Relaxed point defects in AgIn3P2Te2 (Cm)

Each is one defect in a periodic cell, named by the atoms that it adds and removes. Nearby atoms may have rearranged, and its site needn't be the most stable one. Unless it was free, the lattice is the bulk crystal's, which may come from another functional.

One P vacancy (Ag6In18P11Te12, charge -3), relaxed in r2SCAN:
47
Lattice="5.9024 -6.4652 7.6067 5.9024 6.4652 7.6067 -8.5447 -6.4652 7.6225" pbc="T T T"
In -0.589 -2.082 3.988
In 2.734 0.252 5.029
P -0.08 -4.305 5.22
P 0.082 0.052 5.225
In 2.44 -4.258 5.388
Te 3.177 -2.042 7.056
Te -4.005 -4.391 7.174
Te 3.308 2.283 7.174
Ag -1.155 -4.426 7.398
Ag -1.043 0.034 7.381
Te 6.306 -4.237 9.032
Te -0.75 -2.178 9.085
Te 6.512 0.084 9.058
Te -0.762 -6.488 9.24
Te 6.95 4.31 9.292
In 1.971 -6.487 9.667
In 1.983 -2.191 9.66
In 2.017 2.2 9.714
In -4.618 -8.094 9.849
In -5.458 -4.647 9.955
P 2.67 -0.001 10.946
P 2.745 -8.599 11.015
P 2.619 -4.349 10.987
In 5.156 -4.347 11.597
In -2.101 -2.241 11.586
In 5.202 0.008 11.574
In -2.529 -6.767 11.685
P -1.589 -4.461 12.74
P 5.803 -2.153 12.808
P -1.349 -8.757 12.859
In 0.914 -4.391 12.941
P -1.396 -0.145 12.877
In 8.308 -2.105 13.027
In 1.117 -0.052 13.03
In 1.134 -8.703 13.062
Te 1.974 -2.276 14.554
Te 1.962 -6.471 14.701
Te 9.233 0.035 14.683
Ag -2.545 -8.52 14.963
Ag -2.363 -4.101 15.027
Ag 4.809 -2.094 15.029
Ag -2.304 -0.135 15.161
Te 5.194 -4.305 16.765
In 0.687 -6.421 17.341
P 1.283 -8.652 18.552
P 1.401 -4.236 18.583
In 3.868 -4.446 19.305

One P vacancy (Ag6In18P11Te12, charge +1), relaxed in r2SCAN:
47
Lattice="5.9024 -6.4652 7.6067 5.9024 6.4652 7.6067 -8.5447 -6.4652 7.6225" pbc="T T T"
In -0.705 -2.261 3.863
P -0.269 -0.001 4.997
P -0.084 -4.308 5.216
In 2.412 -4.302 5.392
In 1.836 0.001 6.19
Te -3.963 -4.327 7.117
Te 3.298 -2.166 7.16
Te 3.296 2.171 7.159
Ag -1.049 -0.007 7.301
Ag -1.164 -4.24 7.369
Te -0.642 -6.47 8.947
Te 6.6 4.232 9.048
Te 6.606 -4.258 9.052
Te -0.72 -2.132 9.084
Te 6.52 -0.014 9.138
In 2.067 -6.464 9.637
In -5.145 -4.647 9.807
In 1.968 -2.166 9.752
In 1.972 2.171 9.756
P 2.653 -8.609 10.99
P 2.652 -4.316 10.983
P 2.668 0.002 10.996
In -1.557 -6.463 11.543
In 5.195 -4.205 11.469
In -2.05 -2.119 11.574
In 5.183 0.002 11.627
P -1.4 -8.635 12.793
P -1.39 -4.295 12.795
P 5.817 -2.155 12.821
P -1.431 -0.004 12.853
In 8.313 -2.159 12.993
In 1.073 0.005 13.033
In 1.112 -8.628 13.086
In 1.121 -4.292 13.086
Te 1.961 -2.128 14.714
Te 9.252 0.001 14.654
Te 1.984 -6.462 14.754
Ag -2.368 -8.548 14.993
Ag -2.372 -4.42 14.989
Ag 4.766 -2.243 14.988
Ag -2.358 -0.012 15.104
Te 5.188 -4.355 16.696
In 0.685 -6.468 17.353
In 0.752 -1.845 17.395
P 1.344 -8.727 18.57
P 1.345 -4.212 18.571
In 3.853 -4.351 19.183

One P vacancy (Ag6In18P11Te12, charge -1), relaxed in r2SCAN:
47
Lattice="5.9024 -6.4652 7.6067 5.9024 6.4652 7.6067 -8.5447 -6.4652 7.6225" pbc="T T T"
In -0.822 -2.01 4.31
P -0.084 -4.349 5.254
In 2.431 -4.314 5.476
In 2.065 0.06 5.498
Ag -0.695 -0.014 6.377
Te -3.938 -4.31 7.146
Te 3.328 -2.168 7.127
Te 3.356 2.21 7.159
Ag -1.039 -4.358 7.476
Te -0.711 -1.989 8.862
Te 6.521 -0.003 9.008
Te -0.721 -6.471 9.205
Te 6.472 -4.361 9.321
Te 6.474 4.345 9.351
In 1.953 2.155 9.643
In 2.008 -6.471 9.748
In 1.983 -2.171 9.651
In -5.214 -4.344 9.765
P 2.617 -8.661 10.999
P 2.654 -4.291 11.011
P 2.649 -0.004 10.963
P -4.59 -6.453 11.099
In -1.984 -2.109 11.482
In 5.193 -0.003 11.521
In -2.081 -6.458 11.676
In 5.141 -4.458 11.886
P -1.43 -8.678 12.818
P -1.414 -4.24 12.814
P -1.405 0.004 12.826
P 5.829 -2.131 12.864
In 1.1 0.004 13.05
In 1.062 -8.618 13.053
In 1.078 -4.304 13.059
In 8.347 -2.141 13.093
Te 2.081 -6.463 14.688
Te 1.967 -2.142 14.757
Te 9.256 0.013 14.755
Ag -2.399 -8.761 15.058
Ag -2.366 -4.158 15.058
Ag 4.871 -2.121 15.085
Ag -2.303 -0.024 15.112
Te 5.159 -4.497 16.467
In 0.702 -6.459 17.276
In 0.687 -2.106 17.379
P 1.355 -8.608 18.608
P 1.349 -4.311 18.607
In 3.908 -4.346 19.094

One P vacancy (Ag6In18P11Te12, charge -4, atomic moments summing to 0.6 μB), relaxed in r2SCAN:
47
Lattice="5.9024 -6.4652 7.6067 5.9024 6.4652 7.6067 -8.5447 -6.4652 7.6225" pbc="T T T"
In -0.619 -2.089 3.986
In 2.745 0.172 4.987
P -0.079 -4.311 5.216
P 0.072 0.037 5.213
In 2.44 -4.29 5.391
Te 3.16 -2.083 7.069
Te -3.98 -4.378 7.16
Te 3.294 2.228 7.161
Ag -1.125 -4.418 7.41
Ag -1.048 0.039 7.367
Te 6.36 -4.201 9.046
Te -0.733 -2.161 9.097
Te 6.514 0.083 9.053
Te -0.76 -6.467 9.262
Te 6.841 4.33 9.252
In 1.969 -6.508 9.673
In 2.004 -2.217 9.673
In 2.019 2.193 9.707
In -4.71 -8.14 9.909
In -5.374 -4.712 9.962
P 2.677 -0.014 10.941
P 2.719 -8.617 11.032
P 2.638 -4.368 10.994
In 5.175 -4.354 11.588
In -2.077 -2.21 11.611
In 5.21 0.001 11.568
In -2.621 -6.662 11.671
P -1.536 -4.418 12.746
P -1.393 -8.697 12.804
P 5.819 -2.157 12.812
P -1.368 -0.1 12.873
In 0.953 -4.353 12.967
In 8.329 -2.128 13.021
In 1.144 -0.044 13.038
In 1.084 -8.71 13.062
Te 1.981 -2.244 14.597
Te 1.95 -6.482 14.709
Te 9.239 0.018 14.682
Ag -2.552 -8.518 14.935
Ag -2.376 -4.081 15.006
Ag 4.815 -2.058 15.032
Ag -2.313 -0.064 15.136
Te 5.191 -4.298 16.754
In 0.688 -6.466 17.35
P 1.314 -8.662 18.567
P 1.384 -4.301 18.59
In 3.86 -4.416 19.3

One Te vacancy (Ag6In18P12Te11, charge +2), relaxed in r2SCAN:
47
Lattice="5.9024 -6.4652 7.6067 5.9024 6.4652 7.6067 -8.5447 -6.4652 7.6225" pbc="T T T"
In -0.633 -2.164 3.984
P -0.059 -4.347 5.165
P -0.142 0.002 5.253
In 2.414 -4.281 5.45
In 2.338 -0.003 5.486
Te -3.973 -4.338 7.149
Te 3.312 -2.153 7.122
Te 3.314 2.147 7.124
Ag -1.254 -3.99 7.175
Ag -1.019 0.01 7.52
Te 6.526 0.006 9.04
Te 6.515 -4.28 9.064
Te -0.689 -2.243 9.126
Te 6.511 4.297 9.066
In -5.245 -4.303 9.749
In 2.022 -2.149 9.694
In 2.023 2.135 9.695
In 2.516 -6.475 9.78
P 2.702 -8.663 11.041
P -4.619 -6.478 11.041
P 2.702 -4.283 11.036
P 2.669 -0.007 11.002
In 5.207 -0.004 11.517
In 5.271 -4.3 11.588
In -2.045 -2.139 11.594
In -2.252 -6.476 11.978
P -1.351 -8.646 12.774
P -1.358 -4.3 12.776
P 5.847 -2.119 12.775
P -1.423 -0.007 12.831
In 1.069 -0.007 13.037
In 1.129 -8.58 13.117
In 1.124 -4.365 13.113
In 8.32 -2.19 13.06
Te 9.219 0.002 14.709
Te 2.04 -6.471 14.789
Ag 4.646 -2.478 14.785
Te 1.924 -2.144 14.753
Ag -2.405 -8.592 14.952
Ag -2.403 -4.307 14.959
Ag -2.4 0.014 15.038
Te 5.214 -4.219 16.739
In 0.659 -6.477 17.342
In 0.655 -2.188 17.353
P 1.347 -8.625 18.63
P 1.346 -4.326 18.63
In 3.856 -4.343 19.205

One Te vacancy (Ag6In18P12Te11, charge -2), loosely relaxed in r2SCAN:
47
Lattice="5.9024 -6.4652 7.6067 5.9024 6.4652 7.6067 -8.5447 -6.4652 7.6225" pbc="T T T"
In -0.767 -2.157 4.016
P -0.047 -4.33 5.242
P -0.106 0.003 5.228
In 2.41 0.003 5.43
In 2.463 -4.341 5.471
Te 3.306 -2.156 7.147
Te 3.302 2.158 7.147
Te -3.906 -4.344 7.199
Ag -1.104 -4.236 7.408
Ag -1.04 -0.004 7.471
Te 6.514 -4.263 9.123
Te 6.544 -0.002 9.096
Te 6.514 4.258 9.123
Te -0.662 -2.195 9.154
In 1.28 -6.47 9.639
In -5.23 -4.379 9.801
In 2.082 -2.189 9.774
In 2.08 2.176 9.776
In -1.699 -6.465 10.903
P 2.635 -8.589 10.986
P 2.634 -4.356 10.983
P 2.688 -0.005 11.04
P -4.43 -6.476 11.07
In 5.135 -4.304 11.622
In 5.228 0.003 11.599
In -1.996 -2.186 11.678
P -1.372 -8.519 12.704
P -1.39 -4.413 12.703
P 5.861 -2.131 12.839
P -1.41 0.001 12.89
In 1.091 -4.273 13.042
In 1.105 -8.672 13.052
In 8.368 -2.119 13.078
In 1.096 -0.005 13.097
Te 1.989 -6.467 14.739
Te 1.983 -2.142 14.796
Te 9.122 0.004 14.785
Ag -2.354 -8.594 14.923
Ag -2.358 -4.338 14.926
Ag 4.785 -2.253 14.994
Ag -2.473 -0.003 15.088
Te 5.241 -4.272 16.758
In 0.72 -6.476 17.328
In 0.674 -2.107 17.404
P 1.376 -8.635 18.63
P 1.375 -4.312 18.628
In 3.906 -4.278 19.282

One Te vacancy (Ag6In18P12Te11, charge +1, atomic moments summing to 0.6 μB), relaxed in r2SCAN:
47
Lattice="5.9024 -6.4652 7.6067 5.9024 6.4652 7.6067 -8.5447 -6.4652 7.6225" pbc="T T T"
In -0.673 -2.185 4
P -0.051 -4.351 5.172
P -0.156 0 5.246
In 2.426 -4.296 5.417
In 2.322 -0.006 5.502
Te 3.291 -2.167 7.121
Te 3.294 2.158 7.12
Te -3.98 -4.363 7.156
Ag -1.259 -3.995 7.18
Ag -1.03 0.01 7.516
Te 6.52 0.011 9.048
Te 6.512 -4.281 9.087
Te -0.69 -2.237 9.127
Te 6.514 4.308 9.088
In -5.233 -4.32 9.745
In 2.031 -2.153 9.708
In 2.035 2.135 9.708
In 2.82 -6.476 9.796
P 2.68 -4.254 11.05
P 2.666 -0.009 10.989
P 2.681 -8.694 11.055
P -4.635 -6.478 11.066
In 5.197 -0.003 11.528
In 5.228 -4.285 11.605
In -2.054 -2.135 11.592
In -2.267 -6.476 12.002
P -1.359 -8.649 12.788
P -1.371 -4.297 12.788
P 5.852 -2.118 12.778
P -1.418 -0.006 12.836
In 8.328 -2.175 13.026
In 1.074 -0.006 13.012
In 1.131 -8.61 13.114
In 1.12 -4.34 13.104
Te 9.217 0 14.614
Te 2.015 -6.469 14.778
Ag 4.635 -2.48 14.782
Te 1.913 -2.122 14.753
Ag -2.416 -8.597 14.968
Ag -2.409 -4.291 14.976
Ag -2.419 0.019 15.04
Te 5.215 -4.223 16.74
In 0.662 -6.478 17.335
In 0.672 -2.169 17.347
P 1.343 -8.635 18.602
P 1.344 -4.317 18.599
In 3.847 -4.343 19.204

One Ag vacancy (Ag5In18P12Te12, charge -1), relaxed in r2SCAN:
47
Lattice="5.9024 -6.4652 7.6067 5.9024 6.4652 7.6067 -8.5447 -6.4652 7.6225" pbc="T T T"
In -0.63 -2.168 3.9
P -0.067 -4.305 5.199
P -0.09 0.004 5.177
In 2.4 0.006 5.434
In 2.426 -4.352 5.479
Te -3.933 -4.309 7.125
Te 3.298 -2.147 7.126
Te 3.299 2.157 7.126
Ag -1.099 -4.309 7.389
Ag -1.077 -0.005 7.386
Te 6.496 -4.492 8.988
Te 6.5 4.472 8.994
Te -0.662 -6.473 9.088
Te -0.721 -2.158 9.126
Te 6.503 -0.011 9.073
In 2.061 -6.463 9.654
In -5.291 -4.302 9.714
In 1.988 -2.155 9.722
In 1.989 2.157 9.72
P 2.7 -8.618 10.998
P -4.551 -6.465 10.999
P 2.698 -4.309 10.998
P 2.644 0.002 11.033
In 5.272 -4.293 11.501
In -2.011 -6.465 11.586
In 5.202 0.002 11.586
In -2.013 -2.087 11.655
P -1.41 -8.625 12.825
P -1.411 -4.304 12.825
P 5.836 -2.156 12.802
In 1.088 -8.617 13.045
In 1.087 -4.307 13.046
In 8.328 -2.103 13.086
P -1.525 0.001 13.057
In 0.982 0.003 13.064
Te 1.974 -6.461 14.74
Te 1.971 -2.151 14.733
Te 9.371 0.008 14.726
Ag 4.807 -2.168 14.992
Ag -2.383 -8.716 15.058
Ag -2.377 -4.23 15.061
Te 5.181 -4.323 16.733
In 0.658 -6.466 17.345
In 0.617 -2.168 17.322
P 1.343 -8.626 18.624
P 1.346 -4.306 18.623
In 3.891 -4.378 19.263

One In vacancy (Ag6In17P12Te12, charge -3), loosely relaxed in r2SCAN:
47
Lattice="5.9024 -6.4652 7.6067 5.9024 6.4652 7.6067 -8.5447 -6.4652 7.6225" pbc="T T T"
In -0.804 -2.216 4.014
P -0.11 0.001 5.154
P -0.064 -4.318 5.263
In 2.378 0.003 5.433
In 2.444 -4.392 5.465
Te -3.891 -4.306 7.149
Te 3.275 -2.15 7.116
Te 3.27 2.157 7.113
Ag -1.116 0 7.365
Ag -1.032 -4.558 7.512
Te 6.503 -4.336 9.117
Te -0.712 -2.168 9.07
Te 6.501 -0.005 9.11
Te 6.505 4.329 9.117
Te -0.231 -6.466 9.294
In -5.24 -4.334 9.715
In 2.007 -2.202 9.785
In 2.013 2.19 9.789
P 2.654 -8.576 10.914
P 2.646 -4.37 10.907
P -4.522 -6.466 11.022
P 2.661 -0.005 11.02
In -1.91 -6.463 11.427
In 5.091 -4.251 11.616
In -2.006 -2.158 11.573
In 5.198 0.001 11.65
P -1.398 -8.615 12.809
P -1.406 -4.311 12.81
P -1.418 0.003 12.836
In 1.124 -8.655 12.93
In 1.117 -4.272 12.928
P 5.83 -2.147 12.87
In 8.338 -2.065 13.072
In 1.085 0.002 13.096
Te 1.93 -6.459 14.691
Te 2.009 -2.155 14.755
Te 9.046 0.005 14.795
Ag -2.411 -8.654 15.007
Ag -2.421 -4.283 15.009
Ag 4.871 -1.91 15.121
Te 5.199 -4.304 16.675
In 0.681 -6.467 17.296
In 0.665 -2.136 17.321
P 1.348 -8.626 18.6
P 1.353 -4.307 18.598
In 3.902 -4.302 19.177
Ag 3.285 -6.465 22.563

One In vacancy (Ag6In17P12Te12, charge -2, atomic moments summing to 0.7 μB), loosely relaxed in r2SCAN:
47
Lattice="5.9024 -6.4652 7.6067 5.9024 6.4652 7.6067 -8.5447 -6.4652 7.6225" pbc="T T T"
In -0.814 -2.206 4.001
P -0.113 0.002 5.161
P -0.069 -4.314 5.255
In 2.376 0.004 5.44
In 2.442 -4.392 5.468
Te 3.283 -2.149 7.109
Te 3.28 2.156 7.107
Te -3.898 -4.315 7.151
Ag -1.101 -0.001 7.378
Ag -1.024 -4.552 7.51
Te 6.496 -4.337 9.109
Te -0.698 -2.19 9.059
Te 6.5 -0.006 9.111
Te 6.497 4.332 9.105
Te -0.261 -6.465 9.314
In -5.245 -4.331 9.716
In 2.044 -2.195 9.774
In 2.047 2.187 9.777
P 2.64 -8.571 10.906
P 2.639 -4.37 10.9
P -4.538 -6.468 11.018
P 2.66 -0.004 11.018
In -1.951 -6.464 11.475
In 5.085 -4.254 11.608
In -2.023 -2.164 11.581
In 5.195 0.001 11.644
P -1.393 -8.62 12.814
P -1.398 -4.308 12.816
P -1.417 0.001 12.822
In 1.134 -8.658 12.942
In 1.129 -4.271 12.936
P 5.828 -2.147 12.867
In 8.341 -2.063 13.075
In 1.085 -0.002 13.094
Te 1.937 -6.461 14.693
Te 2.006 -2.152 14.756
Te 9.051 0.007 14.791
Ag -2.403 -8.645 15.012
Ag -2.41 -4.294 15.014
Ag 4.877 -1.916 15.124
Te 5.209 -4.283 16.666
In 0.683 -6.467 17.295
In 0.658 -2.14 17.321
P 1.342 -8.627 18.597
P 1.344 -4.307 18.596
In 3.882 -4.299 19.186
Ag 3.3 -6.463 22.556

One interstitial P atom (Ag6In18P13Te12, charge +1), relaxed in r2SCAN:
49
Lattice="5.9024 -6.4652 7.6067 5.9024 6.4652 7.6067 -8.5447 -6.4652 7.6225" pbc="T T T"
In -0.72 -2.516 3.928
In 2.205 0.462 5.154
P -0.083 -0.584 5.402
In 2.478 -4.209 5.481
Te -3.758 -4.29 7.043
Te 3.227 -1.978 7.054
Te 3.313 2.215 7.149
Ag -0.948 -4.336 7.508
Ag -1.194 -0.043 7.48
Ag -8.133 -6.29 7.559
Te -0.813 -6.642 9.005
Te 6.584 0.089 8.996
Te 6.574 4.387 9.126
Te 6.747 -4.013 9.176
Te -0.633 -2.184 9.175
In -4.955 -4.229 9.642
In 2.101 -2.189 9.649
In 1.865 -6.611 9.652
In 1.987 2.063 9.699
P 2.663 -8.713 10.968
P -4.54 -6.416 10.958
P 2.382 -4.452 11.006
P 2.753 -0.068 10.984
In 5.298 0.012 11.452
In -2.021 -6.489 11.579
P 6.545 -3.857 11.684
In -1.919 -2.085 11.658
In 4.523 -5.256 11.943
P 6.2 -1.992 12.73
P -1.387 -8.633 12.815
P -1.525 -4.316 12.818
P -1.31 0.061 12.918
P 5.891 1.971 12.894
In 1.1 -8.653 13.037
In 0.919 -4.34 13.144
In 1.192 -0.011 13.053
In 8.672 -1.907 13.207
Te 1.921 -6.485 14.74
Te 2.033 -2.211 14.698
Ag 4.908 -2.324 14.757
Ag -2.566 -8.487 14.912
Te 9.389 0.231 14.9
Ag -2.433 -4.165 15.038
Te 5.194 -4.344 16.676
In 0.743 -2.15 17.327
In 0.707 -6.438 17.372
P 1.489 -8.547 18.638
P 1.397 -4.289 18.635
In 3.924 -4.317 19.199

One interstitial P atom (Ag6In18P13Te12, charge +3), relaxed in r2SCAN:
49
Lattice="5.9024 -6.4652 7.6067 5.9024 6.4652 7.6067 -8.5447 -6.4652 7.6225" pbc="T T T"
In -0.718 -2.142 3.971
P -0.044 -4.246 5.227
P -0.069 0.271 5.238
In 2.447 -4.269 5.428
In 2.503 0.064 5.438
Te -3.902 -4.278 7.117
Te 3.274 -2.101 7.102
Te 3.445 2.2 7.156
Ag -1.189 -0.357 7.32
Ag -1.095 -4.446 7.365
Te 6.571 -4.29 8.917
Te -0.739 -6.6 9.004
Te -0.713 -2.328 9.101
Te 6.543 4.337 9.107
Te 6.529 -0.135 9.173
In 1.966 -6.453 9.659
In -5.203 -4.286 9.697
In 1.977 -2.116 9.677
In 2.143 2.199 9.761
P 2.674 -8.546 11.021
P -4.541 -6.428 10.975
P 2.579 -4.282 10.954
P 2.679 -0.003 11.022
In 5.111 -4.277 11.235
In -2.016 -6.43 11.554
In -2.006 -2.174 11.596
In 5.167 0.136 11.598
P -1.381 -8.57 12.76
P 5.95 -2.305 12.811
P -1.364 -0.005 12.752
P -1.427 -4.309 12.858
In 1.094 -8.601 13.075
In 1.068 -4.285 13.073
In 8.51 -2.072 13.068
In 1.113 0.039 13.08
P 6.169 -4.201 14.1
Te 1.959 -6.434 14.725
Te 1.979 -2.141 14.734
Te 9.263 0.082 14.736
Ag -2.473 -8.564 14.893
Ag -2.345 -0.055 14.948
Ag -2.278 -4.423 15.138
Ag 4.773 -2.411 15.093
Te 5.298 -4.589 16.735
In 0.714 -6.446 17.321
In 0.711 -2.127 17.327
P 1.395 -8.602 18.573
P 1.353 -4.286 18.597
In 3.813 -4.274 19.31

One interstitial P atom (Ag6In18P13Te12, charge -1), loosely relaxed in r2SCAN:
49
Lattice="5.9024 -6.4652 7.6067 5.9024 6.4652 7.6067 -8.5447 -6.4652 7.6225" pbc="T T T"
In -0.623 -2.214 3.974
P 0.024 -4.34 5.222
P -0.101 -0.05 5.204
In 2.515 -4.339 5.527
In 2.308 -0.18 5.814
Te -3.713 -4.238 7.068
Te 3.143 2.092 7.335
Te 3.388 -2.292 7.372
Ag -1.126 0.007 7.403
Ag -0.893 -4.354 7.463
Te 6.507 0.073 9.012
Te 6.502 4.221 9.016
Te -0.585 -6.553 9.105
Te 6.624 -4.435 9.11
Te -0.571 -2.148 9.094
In -5.19 -3.568 9.362
In 2.139 -6.416 9.716
In 2.093 -2.259 9.912
In 1.989 2.118 9.899
P 2.764 -8.6 11.007
P 2.74 -0.032 11.13
P 2.654 -4.383 11.192
In -2.057 -2.006 11.444
P -4.511 -6.911 11.51
P -4.616 -4.721 11.5
In -1.884 -6.71 11.581
In 5.201 -4.34 11.558
In 5.308 -0.018 11.578
P -2.563 -4.356 12.35
P 5.891 -2.208 12.767
P -1.328 -0.002 12.841
In 8.388 -2.439 12.863
P -1.189 -8.692 12.955
In 1.296 -8.512 13.095
In 0.486 -4.214 13.115
In 1.157 -0.018 13.163
Te 9.194 -0.12 14.683
Te 1.982 -6.303 14.759
Ag -2.521 -4.312 14.793
Te 2.04 -2.114 14.833
Ag 4.888 -2.218 14.965
Ag -2.46 -0.06 14.97
Ag -2.288 -8.698 15.11
Te 5.216 -4.332 16.763
In 0.646 -6.033 17.258
In 0.628 -2.014 17.285
P 1.332 -8.08 18.528
P 1.412 -4.064 18.693
In 3.955 -4.294 19.254

One interstitial P atom (Ag6In18P13Te12, charge -3), loosely relaxed in r2SCAN:
49
Lattice="5.9024 -6.4652 7.6067 5.9024 6.4652 7.6067 -8.5447 -6.4652 7.6225" pbc="T T T"
In -0.601 -2.133 4.015
P -0.029 -4.311 5.242
P 0.056 0.01 5.227
In 2.591 -0.015 5.22
In 2.457 -4.318 5.491
Te 3.376 -2.108 7.077
Te -3.876 -4.312 7.201
Ag -1.042 -4.308 7.446
Ag -0.998 0.042 7.432
Ag 5.612 2.164 7.495
Te 2.826 2.136 7.632
Te -0.549 -6.468 9.136
Te 6.602 -4.31 9.102
Te -0.561 -2.147 9.13
Te 6.524 0.077 9.075
Te 6.548 4.231 9.078
In 2.173 -6.489 9.743
In 2.163 -2.151 9.737
In -5.145 -4.334 9.835
In 2.004 2.136 10.14
P -4.544 -6.852 10.614
P 2.789 -4.317 10.968
P 2.739 -8.57 11.211
P 2.731 -0.079 11.22
In -2.151 -6.599 11.468
In -2.146 -2.031 11.466
In 5.286 -4.311 11.592
In 5.294 -0.025 11.625
P -4.716 -4.312 12.346
P -2.534 -4.31 12.68
In 0.591 -4.277 12.741
P 5.976 -2.164 12.826
In 8.508 -2.131 12.775
P -1.325 -8.591 12.864
P -1.324 -0.046 12.873
In 1.157 -8.517 13.229
In 1.158 -0.113 13.244
Te 2.061 -6.241 14.582
Te 2.105 -2.366 14.612
Te 9.276 -0.068 14.679
Ag 4.962 -2.191 15.046
Ag -2.337 -8.591 15.059
Ag -2.344 -0.024 15.067
Te 5.202 -4.317 16.887
In 0.742 -6.184 17.089
In 0.767 -2.462 17.106
P 1.375 -8.261 18.177
P 1.395 -4.332 18.703
In 3.915 -4.322 19.324

One interstitial Te atom (Ag6In18P12Te13, charge -2), relaxed in r2SCAN:
49
Lattice="5.9024 -6.4652 7.6067 5.9024 6.4652 7.6067 -8.5447 -6.4652 7.6225" pbc="T T T"
In -0.697 -2.187 3.967
P -0.114 -4.355 5.186
In 2.387 -4.418 5.237
P -0.02 -0.02 5.16
In 2.461 -0.088 5.407
Te 3.375 -2.315 6.91
Te -3.942 -4.217 7.193
Te 3.133 2.103 7.168
Ag -1.092 -4.472 7.395
Ag -0.834 -0.155 7.438
Te 5.352 0.006 8.831
Te -0.724 -6.613 9.094
Te 6.464 -4.487 9.089
Te -0.512 -2.311 9.071
Te 6.569 4.111 9.121
In 1.999 -6.467 9.644
In 2.205 -2.07 9.554
In -5.278 -4.48 9.788
In 1.954 2.068 9.756
P 2.677 -4.271 10.841
P 2.695 -8.648 10.904
P -4.497 -6.565 10.997
P 2.504 -0.008 11.14
P -4.714 -2.581 11.373
In -2.127 -1.85 11.398
In -1.986 -6.364 11.605
In 5.143 -4.34 11.583
In 5.076 0.006 11.576
P -1.465 -4.104 12.638
In 1.017 -4.181 12.833
P 5.506 -2.172 12.862
P -1.515 0.125 12.942
In 1.214 -8.526 13.007
P -1.27 -8.422 12.952
In 0.951 0.088 13.146
In 7.958 -2.319 13.21
Te 2.243 -6.261 14.276
Te 9.081 -0.089 14.642
Te 1.836 -2.125 14.711
Ag -2.391 -4.354 14.841
Ag 4.622 -2.382 15.108
Ag -2.567 -0.237 15.096
Ag -2.002 -8.634 15.24
Te 5.116 -4.425 16.86
In 2.229 -6.447 17.216
In 0.729 -2.203 17.346
Te -0.368 -7.485 17.729
P 1.478 -4.245 18.585
In 3.874 -4.084 19.44

One interstitial Ag atom (Ag7In18P12Te12, charge +1), loosely relaxed in r2SCAN:
49
Lattice="5.9024 -6.4652 7.6067 5.9024 6.4652 7.6067 -8.5447 -6.4652 7.6225" pbc="T T T"
In -0.744 -2.198 4.001
P -0.077 0.029 5.129
P -0.128 -4.306 5.269
In 2.362 -4.306 5.442
In 2.44 -0.041 5.385
Te -3.934 -4.31 7.11
Te 3.271 -2.157 7.113
Te 3.367 2.162 7.129
Ag -1.126 0.038 7.359
Ag -1.127 -4.303 7.46
Te 6.532 -4.323 8.991
Te -0.732 -6.491 9.074
Te -0.734 -2.12 9.073
Te 6.499 -0.021 9.137
Te 6.495 4.301 9.136
In 1.96 -6.473 9.694
In -5.232 -4.319 9.687
In 1.958 -2.154 9.695
In 1.985 2.155 9.77
P 2.644 -8.603 11.017
P -4.54 -6.468 10.966
P 2.629 -4.313 10.968
P 2.642 -0.02 11.015
In 5.17 -4.309 11.413
In -2.021 -6.473 11.574
In -2.019 -2.156 11.573
In 5.156 0.052 11.607
P 5.825 -2.178 12.731
P -1.431 -8.595 12.846
P -1.423 -4.314 12.796
P -1.432 -0.035 12.85
In 1.066 -4.309 13.048
In 8.343 -2.106 12.985
In 1.056 -8.622 13.069
In 1.056 0.003 13.069
Ag 6.446 -4.301 14.301
Te 1.956 -6.456 14.727
Te 1.957 -2.164 14.728
Te 9.173 0.008 14.717
Ag -2.466 -8.582 15.017
Ag 4.782 -2.165 14.958
Ag -2.467 -0.061 15.022
Ag -2.25 -4.326 15.056
Te 5.137 -4.306 16.857
In 0.666 -6.466 17.323
In 0.663 -2.168 17.322
P 1.365 -8.631 18.569
P 1.312 -4.316 18.634
In 3.788 -4.317 19.363

One interstitial In atom (Ag6In19P12Te12, charge +1), relaxed in r2SCAN:
49
Lattice="5.9024 -6.4652 7.6067 5.9024 6.4652 7.6067 -8.5447 -6.4652 7.6225" pbc="T T T"
In -0.686 -2.168 3.934
P -0.024 -4.308 5.16
P -0.128 -0.024 5.182
In 2.458 -4.308 5.45
In 2.342 -0.075 5.507
Te -3.91 -4.314 6.977
Te 3.252 2.158 7.072
Te 3.339 -2.191 7.161
Ag -1.021 -4.31 7.34
Te 6.482 0.068 9.025
Te 6.48 4.229 9.025
Te -0.657 -6.653 9.149
Te -0.656 -1.977 9.144
Te 6.682 -4.32 9.156
In 2.085 -6.436 9.715
In 2.085 -2.196 9.724
In 2.002 2.149 9.658
In -5.062 -4.317 9.825
In -2.221 -4.317 9.88
P 2.699 -8.628 10.932
P 2.703 -0.002 10.932
P 2.705 -4.318 11.04
P -4.628 -6.595 11.106
In 5.221 0.015 11.541
In 5.261 -4.309 11.574
In -2.126 -6.719 11.778
In -2.124 -1.914 11.774
P -1.399 -4.318 12.635
P 5.777 -2.128 12.791
P -1.354 -8.751 12.948
P -1.35 0.122 12.94
In 1.144 -8.629 12.966
In 1.147 0.004 12.965
In 1.087 -4.312 13.061
In 8.246 -2.077 13.114
Te 1.888 -6.48 14.731
Te 1.893 -2.143 14.732
Ag -2.468 -4.313 14.81
Te 9.25 0.039 14.76
Ag 4.667 -6.365 14.913
Ag 4.672 -2.262 14.918
Ag -2.39 -8.649 15.126
Ag -2.38 0.014 15.119
Te 5.188 -4.32 16.694
In 0.608 -2.203 17.347
In 0.607 -6.431 17.351
P 1.361 -4.315 18.611
P 1.273 -8.505 18.711
In 3.879 -4.313 19.179
